Relaxed structures from a DFT study of a free-standing 1.71 nm thick (0001) film of Ru (P63/mmc); 8 atomic layers, with 7.9 H atoms/nm² adsorbed in an ordered layer on the top face

They can include metastable forms, forms that only their symmetry keeps from distorting, and reference structures, such as a clean host or a free molecule. Many lattices were held, and may come from another functional.

A film (1 H and 16 Ru atoms), relaxed in PBEsol:
17
Lattice="4.063 2.3457 0 -1.3543 2.3458 0 0 0 29.9" pbc="T T F"
Ru -0.001 1.561 7.615
Ru 1.354 3.906 7.615
Ru 1.352 0.78 9.646
Ru 2.707 3.126 9.649
Ru -0.003 1.565 11.774
Ru 2.706 1.564 11.771
Ru 1.349 0.785 13.895
Ru 2.702 3.129 13.897
Ru -0.005 1.572 16.006
Ru 2.7 1.569 16.007
Ru 1.346 0.792 18.135
Ru 2.698 3.136 18.136
Ru -0.011 1.575 20.25
Ru 2.701 1.577 20.254
Ru 1.341 0.795 22.294
Ru 2.697 3.14 22.288
H 1.386 0.825 23.922

A film (1 H and 16 Ru atoms), relaxed in PBEsol:
17
Lattice="4.063 2.3457 0 -1.3543 2.3458 0 0 0 29.9" pbc="T T F"
Ru 0 1.561 7.587
Ru 1.354 3.907 7.584
Ru 0 3.125 9.62
Ru 2.708 3.125 9.619
Ru 0 1.561 11.743
Ru 1.355 3.908 11.743
Ru -0.002 3.124 13.864
Ru 2.708 3.125 13.866
Ru 0.001 1.562 15.982
Ru 1.356 3.908 15.979
Ru 0 3.125 18.109
Ru 2.713 3.127 18.102
Ru 0.007 1.565 20.234
Ru 1.361 3.911 20.206
Ru 0.017 3.135 22.272
Ru 2.712 3.127 22.291
H 2.69 4.679 23.334

A film (1 H and 16 Ru atoms), relaxed in r2SCAN:
17
Lattice="4.063 2.3457 0 -1.3543 2.3458 0 0 0 29.9" pbc="T T F"
Ru 0.001 1.562 7.522
Ru 1.354 3.907 7.519
Ru 0.002 3.126 9.572
Ru 2.709 3.126 9.571
Ru -0.001 1.561 11.711
Ru 1.356 3.908 11.711
Ru 0.001 3.126 13.853
Ru 2.711 3.127 13.856
Ru -0.001 1.561 15.987
Ru 1.355 3.907 15.984
Ru 0.001 3.126 18.135
Ru 2.713 3.128 18.126
Ru 1.359 3.91 20.245
Ru 0.003 1.563 20.277
Ru 0.021 3.137 22.332
Ru 2.701 3.121 22.352
H 2.693 4.68 23.383

A film (1 H and 16 Ru atoms), relaxed in PBEsol:
17
Lattice="4.063 2.3457 0 -1.3543 2.3458 0 0 0 29.9" pbc="T T F"
Ru -0.018 1.58 7.603
Ru 2.689 1.579 7.601
Ru 1.335 0.797 9.636
Ru 2.688 3.142 9.639
Ru -0.021 1.578 11.761
Ru 2.688 1.579 11.759
Ru 1.331 0.795 13.88
Ru 2.685 3.14 13.882
Ru -0.023 1.577 16.002
Ru 2.688 1.578 15.999
Ru 1.33 0.794 18.121
Ru 2.686 3.141 18.129
Ru -0.019 1.58 20.23
Ru 2.684 1.576 20.237
Ru 1.303 0.779 22.291
Ru 2.711 3.156 22.319
H 2.693 1.582 23.325

A film (1 H and 16 Ru atoms), relaxed in r2SCAN:
17
Lattice="4.063 2.3457 0 -1.3543 2.3458 0 0 0 29.9" pbc="T T F"
Ru -0.022 1.578 7.537
Ru 2.687 1.578 7.537
Ru 1.333 0.796 9.588
Ru 2.688 3.142 9.59
Ru -0.022 1.578 11.73
Ru 2.687 1.578 11.726
Ru 1.335 0.797 13.869
Ru 2.688 3.142 13.872
Ru -0.022 1.578 16.006
Ru 2.687 1.578 16.005
Ru 1.334 0.797 18.148
Ru 2.689 3.143 18.156
Ru -0.02 1.579 20.27
Ru 2.687 1.578 20.277
Ru 1.294 0.774 22.345
Ru 2.719 3.161 22.384
H 2.686 1.577 23.37
